Relaxed crystal structures

HfNi6Ge4 (P-6m2), relaxed in r2SCAN:
{"group": "P-6m2", "cell": {"a": 6.747, "c": 3.617}, "sites": [["Hf", "1a", 0, 0, 0], ["Ni", "3j", 0.5358, 0.4642, 0], ["Ni", "3k", 0.2016, 0.7984, 0.5], ["Ge", "1c", "1/3", "2/3", 0], ["Ge", "3k", 0.8118, 0.1882, 0.5]]}

YNi2Ge3 (I4/mmm), relaxed in r2SCAN:
{"group": "I4/mmm", "cell": {"a": 4.038, "c": 24.057}, "sites": [["Y", "4e", 0, 0, 0.1529], ["Ni", "4d", 0, 0.5, 0.25], ["Ni", "4e", 0, 0, 0.4009], ["Ge", "4e", 0, 0, 0.3031], ["Ge", "8g", 0, 0.5, 0.0516]]}

Hf2Ni3Cu4 (C2/m), relaxed in r2SCAN:
{"group": "C2/m", "cell": {"a": 4.737, "b": 8.165, "c": 6.287, "beta": 105.66}, "sites": [["Hf", "4i", 0.4076, 0, 0.7498], ["Ni", "2a", 0, 0, 0], ["Ni", "4e", 0.25, 0.25, 0], ["Cu", "8j", 0.1264, 0.1626, 0.3462]]}

Hf2Ni4Cu3 (C2/m), relaxed in r2SCAN:
{"group": "C2/m", "cell": {"a": 4.652, "b": 8.234, "c": 6.343, "beta": 107.18}, "sites": [["Hf", "4i", 0.378, 0, 0.7133], ["Cu", "2a", 0, 0, 0], ["Cu", "4e", 0.25, 0.25, 0], ["Ni", "8j", 0.1389, 0.1632, 0.3479]]}
